Relaxed point defects in SbAs3B4O16 (I-4)

Each is one defect in a periodic cell, named by the atoms that it adds and removes. Nearby atoms may have rearranged, and its site needn't be the most stable one. Unless it was free, the lattice is the bulk crystal's, which may come from another functional.

One O vacancy (As15B20O79Sb5), relaxed in r2SCAN:
119
Lattice="9.6401 3.2134 -6.8875 6.4267 12.8534 -13.775 -12.8534 6.4267 13.775" pbc="T T T"
O 13.199 14.636 -18.093
As 12.86 16.051 -17.247
O 11.432 15.721 -16.384
B 11.233 14.521 -15.57
O 10.01 14.718 -14.718
As 9.689 16.091 -13.811
Sb 6.704 12.881 -13.579
O 10.981 10.004 -12.847
O 8.315 15.724 -12.827
B 8.22 14.837 -11.778
O 9.315 14.099 -11.421
O 5.999 10.979 -11.245
O 9.955 11.385 -11.2
O 5.976 17.462 -11.226
O 7.012 14.799 -11.104
As 6.412 9.625 -10.337
As 6.384 16.161 -10.25
O 8.175 12.531 -9.527
O 4.635 13.189 -9.486
O 5.069 9.188 -9.408
O 7.771 10.079 -9.425
O 5.026 15.638 -9.421
B 4.861 7.932 -8.651
B 7.978 11.322 -8.668
B 4.812 14.364 -8.643
B 4.757 20.824 -8.648
O 3.636 8.088 -7.876
O 2.796 11.149 -7.89
O 3.598 14.543 -7.879
O 2.791 17.59 -7.895
O 9.242 4.631 -7.849
O 6.064 7.741 -7.831
O 6.786 11.525 -7.845
O 6.027 14.209 -7.828
As 6.451 6.391 -6.892
Sb 3.221 9.623 -6.896
As 6.415 12.863 -6.885
Sb 3.2 16.077 -6.878
O 5.066 12.479 -5.958
O 1.341 19.639 -5.962
O 5.094 6.041 -5.946
O 1.691 9.21 -5.898
O 4.736 10.051 -5.893
O 1.349 13.223 -5.927
O 1.672 15.653 -5.885
B 1.553 20.898 -5.185
B 4.912 4.841 -5.122
B 1.537 7.984 -5.138
B 4.885 11.274 -5.118
B 1.53 14.447 -5.094
O 3.652 5.057 -4.36
O 2.767 7.775 -4.352
O 3.628 11.502 -4.374
O 6.097 4.645 -4.284
O 2.769 14.22 -4.341
O 0.32 14.633 -4.278
O -0.32 17.492 -4.312
As 3.216 6.413 -3.455
As -0.013 9.574 -3.45
As 3.223 12.856 -3.438
As 0.003 16.078 -3.441
O 1.439 3.533 -2.588
O 1.849 5.981 -2.556
O 1.4 9.984 -2.642
O 1.827 12.412 -2.578
O -1.42 15.773 -2.572
O 1.44 16.387 -2.607
O 4.568 6.855 -2.546
O -1.856 13.344 -2.508
O -1.858 19.707 -2.545
B 1.616 4.739 -1.789
B 1.606 11.188 -1.789
B -1.624 14.593 -1.729
O 0.406 4.91 -1.009
O -0.426 7.972 -1.025
O 0.373 11.356 -1.039
O -0.413 14.406 -0.959
O 2.834 4.579 -0.939
O -2.851 14.752 -0.938
O -3.65 17.437 -0.898
Sb -0.006 6.445 -0.022
Sb -0.002 12.86 0.016
As -3.25 16.086 0.014
O -1.867 10.021 0.923
O -1.861 3.605 0.95
O -1.528 6.036 0.984
O 1.526 6.833 0.976
O -1.531 12.445 1.003
O -4.905 13.25 1.002
O -4.563 15.674 0.985
B -1.717 4.821 1.757
B -1.682 11.219 1.774
B -4.736 14.455 1.803
O 0.452 8.27 2.523
O -0.419 10.988 2.512
O -2.899 5.022 2.583
O -3.562 7.87 2.595
O -2.867 11.401 2.609
O -3.548 14.241 2.626
O -5.988 14.673 2.569
As -3.227 6.448 3.451
As -3.221 12.809 3.482
O -4.664 6.088 4.27
O -1.789 6.761 4.281
O -1.358 9.205 4.323
O -5.063 10.033 4.349
O -4.631 12.468 4.331
B -4.858 4.901 5.103
B -4.781 11.24 5.186
O -2.862 8.183 5.827
O -6.066 5.083 5.921
O -6.842 7.77 5.922
O -6.034 11.457 5.979
As -6.425 6.436 6.868
O -7.775 6.043 7.804
O -4.665 9.192 7.822
O -8.105 10.038 7.888
B -7.947 4.845 8.637
As -9.644 6.41 10.317
